Relaxed structures: I-4 ZnIn2Se4(001) on Pm-3m SrZrO3(100)

2 cells of ZnIn2Se4(001) on 4 of SrZrO3(100), with [100] along [011]; the film is strained by +2.6% and +2.6% in the plane and −2.9% along its normal. The learned potential PET-MAD placed the film on the substrate, for up to three pairs of terminations. DFT then relaxed up to 6 Å on each side of the interface, with the rest of the substrate held and the rest of the film rigid, and the same atoms of each slab alone.

The interface (16 In, 60 O, 32 Se, 20 Sr, 8 Zn and 20 Zr atoms), relaxed in r2SCAN+rVV10:
156
Lattice="4.1398 4.1398 0 -8.2797 8.2797 0 0 0 56" pbc="T T F"
O 2.052 2.053 7.403
O -2.088 6.193 7.403
O 2.052 6.193 7.403
O -2.088 10.333 7.403
Sr 0.012 0.011 7.714
Sr -4.128 4.151 7.714
Sr 0.012 4.151 7.714
Sr -4.128 8.29 7.714
Zr 2.069 2.069 9.428
Zr -2.071 6.209 9.428
Zr 2.069 6.209 9.428
Zr -2.071 10.349 9.428
O -0.002 2.063 9.485
O -2.073 4.137 9.485
O 2.067 4.137 9.485
O -4.142 6.203 9.485
O -0.002 6.203 9.485
O -6.213 8.277 9.485
O -2.073 8.277 9.485
O -4.142 10.342 9.485
O 2.069 2.069 11.56
Sr 0 4.137 11.621
O -2.07 6.209 11.56
O 2.069 6.209 11.56
Sr -4.14 8.277 11.621
Sr 0 8.277 11.621
O -2.07 10.348 11.56
Sr -4.14 12.417 11.621
Zr -2.07 2.07 13.616
O 0 2.07 13.616
Zr 2.07 2.07 13.616
O -2.07 4.14 13.616
O 2.07 4.14 13.616
Zr -6.21 6.21 13.616
O -4.14 6.21 13.616
Zr -2.07 6.21 13.616
O 0 6.21 13.616
O -6.21 8.28 13.616
O -2.07 8.28 13.616
O -4.14 10.35 13.616
Sr 0 0 15.686
O -2.07 2.07 15.686
O 2.07 2.07 15.686
Sr -4.14 4.14 15.686
Sr 0 4.14 15.686
O -6.21 6.21 15.686
O -2.07 6.21 15.686
Sr -4.14 8.28 15.686
Zr -2.07 2.07 17.756
O 0 2.07 17.756
Zr 2.07 2.07 17.756
O -2.07 4.14 17.756
O 2.07 4.14 17.756
Zr -6.21 6.21 17.756
O -4.14 6.21 17.756
Zr -2.07 6.21 17.756
O 0 6.21 17.756
O -6.21 8.28 17.756
O -2.07 8.28 17.756
O -4.14 10.35 17.756
Sr 0 0 19.826
O -2.07 2.07 19.826
O 2.07 2.07 19.826
Sr -4.14 4.14 19.826
Sr 0 4.14 19.826
O -6.21 6.21 19.826
O -2.07 6.21 19.826
Sr -4.14 8.28 19.826
O -2.548 4.129 21.806
O 0.005 5.741 21.809
O -4.142 9.927 21.833
Zr -2.076 2.079 21.863
Zr 2.073 2.085 21.882
O -0.009 2.521 21.918
O 2.513 4.168 21.874
Zr -2.061 6.171 21.876
O -4.125 6.626 21.944
O -6.617 8.298 21.895
O -1.645 8.253 21.938
Zr -2.062 10.338 21.889
O -2.184 10.393 23.918
Sr -4.058 12.286 23.949
O 2.163 2.246 23.95
Sr 0.076 4.15 23.951
O -1.864 5.931 23.963
O 1.87 6.332 23.975
Sr -4.198 8.345 23.981
Sr -0.053 8.254 23.97
O 0.002 1.776 25.615
O -4.132 6.029 25.65
O -2.206 8.262 25.636
O -6.05 8.263 25.791
O -4.157 10.501 25.831
Zr -1.933 2.107 25.933
Zr -2.163 6.299 25.905
Zr -6.178 10.283 25.988
Zr -2.098 10.356 25.973
O 1.623 4.149 26.136
O 0.035 6.436 26.115
O -1.531 4.117 26.226
In 0.049 4.791 27.539
Se -2.011 9.985 28.737
Se 1.767 1.976 28.785
Se -2.081 5.948 28.815
Se 2.171 5.779 28.859
In -6.331 8.013 30.085
Zn -2.13 8.066 30.203
In -2.268 3.805 30.298
Zn 2.055 3.765 30.371
Se -4.161 8.16 31.611
Se -0.048 4.058 31.704
Se -0.226 7.817 31.776
Se -4.233 11.966 31.762
In -0.091 1.827 33.021
In -4.231 5.967 33.021
Se -2 5.886 34.355
Se 1.815 6.046 34.352
Se -6.14 10.025 34.355
Se -2.325 10.186 34.352
Zn -2.162 3.893 35.823
In 1.979 3.896 35.833
Zn -6.302 8.033 35.823
In -2.161 8.036 35.833
Se -0.181 3.731 37.303
Se -4.321 7.87 37.303
Se -0.002 8.204 37.303
Se -4.142 12.344 37.303
In -0.091 5.967 38.63
In -4.231 10.107 38.63
Se 1.815 1.906 39.962
Se 2.139 5.886 39.964
Se -2.325 6.046 39.962
Se -2 10.025 39.964
In -2.161 3.896 41.443
Zn 1.978 3.893 41.432
In -6.301 8.036 41.443
Zn -2.162 8.033 41.432
Se -0.002 4.064 42.912
Se -0.181 7.87 42.912
Se -4.142 8.204 42.912
Se -4.321 12.01 42.912
In -0.091 1.827 44.239
In -4.231 5.967 44.239
Se -1.955 5.778 45.47
Se 1.768 6.164 45.464
Se -2.389 10.069 45.561
Se -6.07 10.152 45.553
Zn -6.302 8.044 46.818
In 1.657 4.142 47.047
In -1.848 7.801 47.056
Zn -2.162 3.898 47.17
In -4.238 10.116 48.034
Se -0.037 0.17 48.346
Se -4.292 7.647 48.356
Se -0.218 3.611 48.586
Se -4.099 4.147 48.595

The strained slab of I-4 ZnIn2Se4(001) alone (16 In, 32 Se and 8 Zn atoms), relaxed in r2SCAN+rVV10:
56
Lattice="4.1398 4.1398 0 -8.2797 8.2797 0 0 0 33.6" pbc="T T F"
Se -1.713 5.427 6.747
Se 1.857 2.029 6.77
Se -2.531 10.548 6.918
Se 2.474 5.666 6.956
In 0.451 4.199 7.397
Zn -4.724 11.727 7.683
In -2.437 3.63 8.409
In -6.133 8.387 8.518
Zn -2.24 8.841 8.519
Se -0.429 7.942 9.84
Se -0.298 4.053 9.973
Se -4.069 8.29 10.014
Se -4.059 12.002 10.043
In -0.068 1.846 11.279
In -4.208 5.986 11.279
Se -1.977 5.905 12.614
Se 1.838 6.065 12.611
Se -6.117 10.045 12.614
Se -2.302 10.205 12.611
Zn -2.139 3.913 14.082
In 2.002 3.916 14.092
Zn -6.279 8.053 14.082
In -2.138 8.056 14.092
Se -0.158 3.75 15.562
Se -4.298 7.89 15.562
Se 0.021 8.224 15.562
Se -4.119 12.364 15.562
In -0.068 5.986 16.889
In -4.208 10.126 16.889
Se 1.838 1.926 18.22
Se 2.162 5.905 18.223
Se -2.302 6.065 18.22
Se -1.977 10.045 18.223
In -2.138 3.916 19.701
Zn 2.001 3.913 19.691
In -6.278 8.056 19.701
Zn -2.139 8.053 19.691
Se 0.021 4.084 21.171
Se -0.158 7.89 21.171
Se -4.119 8.224 21.171
Se -4.298 12.03 21.171
In -0.068 1.846 22.498
In -4.208 5.986 22.498
Se -1.932 5.798 23.729
Se 1.791 6.184 23.723
Se -2.366 10.089 23.82
Se -6.047 10.171 23.812
Zn -6.279 8.063 25.077
In 1.68 4.162 25.305
In -1.825 7.821 25.314
Zn -2.139 3.918 25.429
In -4.215 10.135 26.293
Se -0.014 0.19 26.604
Se -4.269 7.667 26.615
Se -0.195 3.631 26.845
Se -4.076 4.166 26.854

The interface (16 In, 60 O, 32 Se, 20 Sr, 8 Zn and 20 Zr atoms), relaxed in r2SCAN+rVV10:
156
Lattice="4.1398 4.1398 0 -8.2797 8.2797 0 0 0 56" pbc="T T F"
O 0.002 2.064 7.4
O -2.065 4.136 7.399
O 2.075 4.136 7.399
O -4.138 6.204 7.4
Zr -2.072 6.205 7.386
O 0.002 6.204 7.4
Zr 2.068 6.205 7.386
O -6.204 8.276 7.399
O -2.064 8.276 7.399
Zr -6.212 10.345 7.386
O -4.138 10.344 7.4
Zr -2.072 10.345 7.386
Sr -0.008 4.134 9.22
Sr 4.132 4.134 9.22
Sr -4.148 8.274 9.22
Sr -0.008 8.274 9.22
O -2.065 2.068 9.34
O -6.205 6.208 9.34
O -2.065 6.208 9.34
O -6.205 10.348 9.34
Zr -2.069 2.069 11.431
O 0.004 2.07 11.426
Zr 2.07 2.069 11.431
O -2.056 4.139 11.428
O 2.084 4.139 11.428
Zr -6.209 6.209 11.431
O -4.136 6.21 11.426
Zr -2.069 6.209 11.431
O 0.004 6.21 11.426
O -6.196 8.279 11.428
O -2.056 8.279 11.428
O -4.136 10.35 11.426
Sr 0 0 13.477
O -2.07 2.07 13.477
O 2.07 2.07 13.477
Sr -4.14 4.14 13.477
Sr 0 4.14 13.477
O -6.21 6.21 13.477
O -2.07 6.21 13.477
Sr -4.14 8.28 13.477
Zr -2.07 2.07 15.547
O 0 2.07 15.547
Zr 2.07 2.07 15.547
O -2.07 4.14 15.547
O 2.07 4.14 15.547
Zr -6.21 6.21 15.547
O -4.14 6.21 15.547
Zr -2.07 6.21 15.547
O 0 6.21 15.547
O -6.21 8.28 15.547
O -2.07 8.28 15.547
O -4.14 10.35 15.547
Sr 0 0 17.617
O -2.07 2.07 17.617
O 2.07 2.07 17.617
Sr -4.14 4.14 17.617
Sr 0 4.14 17.617
O -6.21 6.21 17.617
O -2.07 6.21 17.617
Sr -4.14 8.28 17.617
Zr -2.07 2.07 19.687
O 0 2.07 19.687
Zr 2.07 2.07 19.687
O -2.07 4.14 19.687
O 2.07 4.14 19.687
Zr -6.21 6.21 19.687
O -4.14 6.21 19.687
Zr -2.07 6.21 19.687
O 0 6.21 19.687
O -6.21 8.28 19.687
O -2.07 8.28 19.687
O -4.14 10.35 19.687
Sr -0.037 4.222 21.709
O -1.92 6.16 21.739
O 1.886 6.295 21.724
Sr 0.042 8.169 21.695
Sr -8.201 8.3 21.696
Sr -4.155 8.361 21.695
O -6.089 10.109 21.773
O -2.267 10.496 21.806
O 0.008 2.477 23.571
O 2.544 4.128 23.587
O -4.16 6.669 23.635
O -1.63 8.307 23.643
O -2.489 4.134 23.822
Zr 2.086 6.133 23.783
Zr -2.12 6.174 23.821
Zr -2.08 10.318 23.824
Zr 2.033 2.041 23.899
O -0.002 5.796 23.928
O -4.11 9.917 24.056
O -6.585 8.244 24.184
Sr -0.036 7.932 25.622
Sr -0.157 3.949 25.737
Sr -4.132 8.055 25.681
O -1.835 2.081 25.788
O 1.878 2.531 25.82
O -2.138 6.533 25.796
Sr 3.754 4.168 25.852
O -5.741 5.941 26.024
In -1.695 9.922 28.043
Se 1.049 4.455 28.6
Se -3.61 4.455 28.722
Se -7.307 8.138 28.743
Se -3.774 8.64 28.912
In 0.829 2.315 29.987
Zn 0.682 6.293 30.095
In -3.301 6.469 30.335
Zn -3.546 10.658 30.502
Se -1.379 2.201 31.484
Se -1.16 6.592 31.731
Se -5.525 6.202 31.761
Se -5.536 10.746 31.825
In -1.331 4.31 33.029
In -5.471 8.45 33.029
Se 0.899 4.229 34.364
Se -3.565 4.389 34.361
Se -3.24 8.369 34.364
Se -7.705 8.529 34.361
Zn 0.737 2.237 35.832
Zn -3.402 6.376 35.832
In 0.739 6.379 35.842
In -3.401 10.519 35.842
Se -1.242 2.408 37.312
Se -1.421 6.214 37.312
Se -5.382 6.548 37.312
Se -5.561 10.354 37.312
In 2.808 4.31 38.639
In -1.331 8.45 38.639
Se -3.24 4.229 39.973
Se 0.575 4.389 39.97
Se -7.38 8.369 39.973
Se -3.565 8.529 39.97
Zn 0.737 6.376 41.441
Zn -3.402 10.516 41.441
In 0.739 2.24 41.451
In -3.401 6.379 41.451
Se -1.421 2.074 42.921
Se -5.561 6.214 42.921
Se -1.242 6.548 42.921
Se -5.382 10.687 42.921
In -1.331 4.31 44.248
In -5.471 8.45 44.248
Se -3.612 4.507 45.473
Se -3.195 8.261 45.479
Se 0.97 4.355 45.562
Se -7.769 8.413 45.57
Zn 0.738 2.247 46.827
In 0.417 6.626 47.056
In -3.088 10.284 47.065
Zn -3.402 6.381 47.179
In 2.802 4.319 48.043
Se -1.277 2.654 48.355
Se -5.532 10.13 48.365
Se -1.458 6.094 48.595
Se -5.339 6.63 48.604
